Relaxed crystal structures

Ag2NiF4 (Pbam), relaxed in HSE06:
{"group": "Pbam", "cell": {"a": 5.917, "b": 10.48, "c": 3.127}, "sites": [["Ag", "4g", 0.0527, 0.3301, 0], ["Ni", "2b", 0, 0, 0.5], ["F", "4g", 0.2115, 0.0406, 0], ["F", "4h", 0.1225, 0.8235, 0.5]]}

NiTh2SnF4 (R3m), relaxed in HSE06:
{"group": "R3m", "cell": {"a": 4.27, "c": 24.178}, "sites": [["Th", "3a", 0, 0, 0], ["Th", "3a", 0, 0, 0.5134], ["Ni", "3a", 0, 0, 0.1086], ["Sn", "3a", 0, 0, 0.7565], ["F", "3a", 0, 0, 0.2056], ["F", "3a", 0, 0, 0.3229], ["F", "3a", 0, 0, 0.613], ["F", "3a", 0, 0, 0.8998]]}

Lu2NiGeF2 (P3m1), relaxed in HSE06:
{"group": "P3m1", "cell": {"a": 4.063, "c": 7.043}, "sites": [["Lu", "1a", 0, 0, 0], ["Lu", "1b", "1/3", "2/3", 0.5228], ["Ni", "1a", 0, 0, 0.3416], ["Ge", "1c", "2/3", "1/3", 0.2678], ["F", "1a", 0, 0, 0.6861], ["F", "1b", "1/3", "2/3", 0.8703]]}

Ac4Ni4Hf3Sn4F8 (P3m1), relaxed in HSE06:
{"group": "P3m1", "cell": {"a": 4.339, "c": 26.244}, "sites": [["Ac", "1a", 0, 0, 0], ["Sn", "1c", "2/3", "1/3", 0.0835], ["Ni", "1a", 0, 0, 0.1164], ["Hf", "1b", "1/3", "2/3", 0.1484], ["Sn", "1a", 0, 0, 0.2156], ["Ni", "1b", "1/3", "2/3", 0.2485], ["Hf", "1c", "2/3", "1/3", 0.2813], ["Sn", "1b", "1/3", "2/3", 0.3482], ["Ni", "1c", "2/3", "1/3", 0.3804], ["Hf", "1a", 0, 0, 0.4142], ["Sn", "1c", "2/3", "1/3", 0.4813], ["Ni", "1a", 0, 0, 0.5069], ["Ac", "1b", "1/3", "2/3", 0.5672], ["F", "1a", 0, 0, 0.615], ["F", "1b", "1/3", "2/3", 0.6656], ["F", "1c", "2/3", "1/3", 0.7127], ["Ac", "1a", 0, 0, 0.7116], ["F", "1b", "1/3", "2/3", 0.7626], ["F", "1a", 0, 0, 0.8068], ["Ac", "1b", "1/3", "2/3", 0.856], ["F", "1c", "2/3", "1/3", 0.8574], ["F", "1a", 0, 0, 0.9032], ["F", "1b", "1/3", "2/3", 0.9566]]}

Ac4Ni4Hf3Sn4F8 (P-3m1), relaxed in HSE06:
{"group": "P-3m1", "cell": {"a": 4.335, "c": 26.22}, "sites": [["Hf", "1a", 0, 0, 0], ["Ni", "2d", "1/3", "2/3", 0.0363], ["Sn", "2d", "1/3", "2/3", 0.9316], ["Hf", "2d", "1/3", "2/3", 0.1354], ["Ni", "2d", "1/3", "2/3", 0.8324], ["Sn", "2c", 0, 0, 0.2001], ["Ac", "2d", "1/3", "2/3", 0.7164], ["F", "2d", "1/3", "2/3", 0.3285], ["F", "2d", "1/3", "2/3", 0.6186], ["F", "2c", 0, 0, 0.4278], ["Ac", "2d", "1/3", "2/3", 0.4277], ["F", "2d", "1/3", "2/3", 0.522]]}

Ac4Ni5Hf4Sn3Sb2F10 (P3m1), relaxed in HSE06:
{"group": "P3m1", "cell": {"a": 4.313, "c": 30.388}, "sites": [["Ac", "1a", 0, 0, 0], ["Sb", "1c", "2/3", "1/3", 0.0825], ["Ni", "1a", 0, 0, 0.1132], ["Hf", "1b", "1/3", "2/3", 0.1409], ["Sn", "1a", 0, 0, 0.1986], ["Ni", "1b", "1/3", "2/3", 0.227], ["Hf", "1c", "2/3", "1/3", 0.2558], ["Sn", "1b", "1/3", "2/3", 0.3134], ["Ni", "1c", "2/3", "1/3", 0.3422], ["Hf", "1a", 0, 0, 0.3707], ["Sn", "1c", "2/3", "1/3", 0.4281], ["Ni", "1a", 0, 0, 0.4571], ["Hf", "1b", "1/3", "2/3", 0.4852], ["Sb", "1a", 0, 0, 0.544], ["Ni", "1b", "1/3", "2/3", 0.564], ["Ac", "1c", "2/3", "1/3", 0.6292], ["F", "1b", "1/3", "2/3", 0.6387], ["F", "1a", 0, 0, 0.6661], ["F", "1c", "2/3", "1/3", 0.7112], ["Ac", "1a", 0, 0, 0.7519], ["F", "1b", "1/3", "2/3", 0.752], ["F", "1c", "2/3", "1/3", 0.7944], ["F", "1a", 0, 0, 0.8334], ["F", "1b", "1/3", "2/3", 0.8759], ["Ac", "1c", "2/3", "1/3", 0.8767], ["F", "1a", 0, 0, 0.9174], ["F", "1c", "2/3", "1/3", 0.96], ["F", "1b", "1/3", "2/3", 0.9954]]}

Ac4Ni4PtHf4Sn3Sb2F10 (P3m1), relaxed in HSE06:
{"group": "P3m1", "cell": {"a": 4.337, "c": 30.543}, "sites": [["Ac", "1a", 0, 0, 0], ["Sb", "1c", "2/3", "1/3", 0.0826], ["Ni", "1a", 0, 0, 0.1128], ["Hf", "1b", "1/3", "2/3", 0.1402], ["Sn", "1a", 0, 0, 0.1976], ["Ni", "1b", "1/3", "2/3", 0.2257], ["Hf", "1c", "2/3", "1/3", 0.2541], ["Sn", "1b", "1/3", "2/3", 0.3114], ["Ni", "1c", "2/3", "1/3", 0.3399], ["Hf", "1a", 0, 0, 0.3678], ["Sn", "1c", "2/3", "1/3", 0.425], ["Ni", "1a", 0, 0, 0.454], ["Hf", "1b", "1/3", "2/3", 0.4809], ["Sb", "1a", 0, 0, 0.5409], ["Pt", "1b", "1/3", "2/3", 0.5642], ["Ac", "1c", "2/3", "1/3", 0.6329], ["F", "1b", "1/3", "2/3", 0.6477], ["F", "1a", 0, 0, 0.6683], ["F", "1c", "2/3", "1/3", 0.7143], ["Ac", "1a", 0, 0, 0.7536], ["F", "1b", "1/3", "2/3", 0.7552], ["F", "1c", "2/3", "1/3", 0.7967], ["F", "1a", 0, 0, 0.835], ["F", "1b", "1/3", "2/3", 0.8776], ["Ac", "1c", "2/3", "1/3", 0.8775], ["F", "1a", 0, 0, 0.9186], ["F", "1c", "2/3", "1/3", 0.961], ["F", "1b", "1/3", "2/3", 0.9962]]}

Ac2Ni2HfSb2F4 (P-3m1), relaxed in HSE06:
{"group": "P-3m1", "cell": {"a": 4.328, "c": 12.256}, "sites": [["Hf", "1a", 0, 0, 0], ["Ni", "2d", "1/3", "2/3", 0.0804], ["Sb", "2d", "1/3", "2/3", 0.8554], ["Ac", "2d", "1/3", "2/3", 0.349], ["F", "2c", 0, 0, 0.3592], ["F", "2d", "1/3", "2/3", 0.5566]]}

Ac2NiHfSbAsF4 (P3m1), relaxed in HSE06:
{"group": "P3m1", "cell": {"a": 4.259, "c": 11.772}, "sites": [["Hf", "1a", 0, 0, 0], ["Ni", "1b", "1/3", "2/3", 0.0868], ["Sb", "1c", "2/3", "1/3", 0.1604], ["Ac", "1b", "1/3", "2/3", 0.3762], ["F", "1a", 0, 0, 0.3836], ["F", "1c", "2/3", "1/3", 0.4755], ["F", "1b", "1/3", "2/3", 0.5943], ["F", "1a", 0, 0, 0.6685], ["Ac", "1c", "2/3", "1/3", 0.6918], ["As", "1b", "1/3", "2/3", 0.884]]}

NiCm2HfAs2F4 (P3m1), relaxed in HSE06:
{"group": "P3m1", "cell": {"a": 4.071, "c": 11.077}, "sites": [["Hf", "1a", 0, 0, 0], ["Ni", "1b", "1/3", "2/3", 0.0954], ["As", "1c", "2/3", "1/3", 0.1591], ["Cm", "1b", "1/3", "2/3", 0.3612], ["F", "1a", 0, 0, 0.3685], ["F", "1c", "2/3", "1/3", 0.4655], ["F", "1b", "1/3", "2/3", 0.5805], ["F", "1a", 0, 0, 0.6601], ["Cm", "1c", "2/3", "1/3", 0.6794], ["As", "1b", "1/3", "2/3", 0.872]]}

Ni5Cm4Hf5Ge4As2F10 (R3m), relaxed in HSE06:
{"group": "R3m", "cell": {"a": 4.095, "c": 95.169}, "sites": [["Hf", "3a", 0, 0, 0], ["Hf", "3a", 0, 0, 0.7033], ["Hf", "3a", 0, 0, 0.4053], ["Hf", "3a", 0, 0, 0.1074], ["Hf", "3a", 0, 0, 0.8094], ["Ni", "3a", 0, 0, 0.6773], ["Ni", "3a", 0, 0, 0.3789], ["Ni", "3a", 0, 0, 0.081], ["Ni", "3a", 0, 0, 0.7831], ["Ni", "3a", 0, 0, 0.485], ["Ge", "3a", 0, 0, 0.3522], ["Ge", "3a", 0, 0, 0.0544], ["Ge", "3a", 0, 0, 0.7565], ["Ge", "3a", 0, 0, 0.4586], ["As", "3a", 0, 0, 0.1604], ["As", "3a", 0, 0, 0.6517], ["Cm", "3a", 0, 0, 0.5169], ["Cm", "3a", 0, 0, 0.2211], ["Cm", "3a", 0, 0, 0.5923], ["Cm", "3a", 0, 0, 0.2963], ["F", "3a", 0, 0, 0.8513], ["F", "3a", 0, 0, 0.1959], ["F", "3a", 0, 0, 0.5418], ["F", "3a", 0, 0, 0.8879], ["F", "3a", 0, 0, 0.5677], ["F", "3a", 0, 0, 0.2459], ["F", "3a", 0, 0, 0.9256], ["F", "3a", 0, 0, 0.2717], ["F", "3a", 0, 0, 0.6178], ["F", "3a", 0, 0, 0.9605]]}

Ac4Ni3Pt2Hf5Ge4As2F10 (R3m), relaxed in HSE06:
{"group": "R3m", "cell": {"a": 4.242, "c": 98.801}, "sites": [["Hf", "3a", 0, 0, 0], ["Hf", "3a", 0, 0, 0.7016], ["Hf", "3a", 0, 0, 0.4047], ["Hf", "3a", 0, 0, 0.1047], ["Hf", "3a", 0, 0, 0.8078], ["Ni", "3a", 0, 0, 0.6766], ["Pt", "3a", 0, 0, 0.3778], ["Ni", "3a", 0, 0, 0.0792], ["Pt", "3a", 0, 0, 0.7811], ["Ni", "3a", 0, 0, 0.4821], ["Ge", "3a", 0, 0, 0.3507], ["Ge", "3a", 0, 0, 0.054], ["Ge", "3a", 0, 0, 0.7541], ["Ge", "3a", 0, 0, 0.4571], ["As", "3a", 0, 0, 0.1571], ["As", "3a", 0, 0, 0.6524], ["Ac", "3a", 0, 0, 0.5145], ["Ac", "3a", 0, 0, 0.2195], ["Ac", "3a", 0, 0, 0.5915], ["Ac", "3a", 0, 0, 0.2962], ["F", "3a", 0, 0, 0.849], ["F", "3a", 0, 0, 0.1935], ["F", "3a", 0, 0, 0.5401], ["F", "3a", 0, 0, 0.8863], ["F", "3a", 0, 0, 0.566], ["F", "3a", 0, 0, 0.245], ["F", "3a", 0, 0, 0.9246], ["F", "3a", 0, 0, 0.2708], ["F", "3a", 0, 0, 0.6176], ["F", "3a", 0, 0, 0.9601]]}

Ni3Pt2Cm4Hf5Ge4As2F10 (R3m), relaxed in HSE06:
{"group": "R3m", "cell": {"a": 4.152, "c": 96.427}, "sites": [["Hf", "3a", 0, 0, 0], ["Hf", "3a", 0, 0, 0.7028], ["Hf", "3a", 0, 0, 0.4074], ["Hf", "3a", 0, 0, 0.1087], ["Hf", "3a", 0, 0, 0.8133], ["Ni", "3a", 0, 0, 0.6771], ["Pt", "3a", 0, 0, 0.3798], ["Ni", "3a", 0, 0, 0.0826], ["Pt", "3a", 0, 0, 0.7858], ["Ni", "3a", 0, 0, 0.4884], ["Ge", "3a", 0, 0, 0.3516], ["Ge", "3a", 0, 0, 0.0564], ["Ge", "3a", 0, 0, 0.7577], ["Ge", "3a", 0, 0, 0.4624], ["As", "3a", 0, 0, 0.1636], ["As", "3a", 0, 0, 0.652], ["Cm", "3a", 0, 0, 0.5197], ["Cm", "3a", 0, 0, 0.2231], ["Cm", "3a", 0, 0, 0.5937], ["Cm", "3a", 0, 0, 0.2969], ["F", "3a", 0, 0, 0.8542], ["F", "3a", 0, 0, 0.1986], ["F", "3a", 0, 0, 0.5441], ["F", "3a", 0, 0, 0.89], ["F", "3a", 0, 0, 0.5696], ["F", "3a", 0, 0, 0.2475], ["F", "3a", 0, 0, 0.927], ["F", "3a", 0, 0, 0.2729], ["F", "3a", 0, 0, 0.6187], ["F", "3a", 0, 0, 0.9613]]}

Nd2NiHfAs2F4 (P3m1), relaxed in HSE06:
{"group": "P3m1", "cell": {"a": 4.072, "c": 11.138}, "sites": [["Hf", "1a", 0, 0, 0], ["Ni", "1b", "1/3", "2/3", 0.0941], ["As", "1c", "2/3", "1/3", 0.158], ["Nd", "1b", "1/3", "2/3", 0.3622], ["F", "1a", 0, 0, 0.3671], ["F", "1c", "2/3", "1/3", 0.4637], ["F", "1b", "1/3", "2/3", 0.5812], ["F", "1a", 0, 0, 0.6607], ["Nd", "1c", "2/3", "1/3", 0.6777], ["As", "1b", "1/3", "2/3", 0.8725]]}
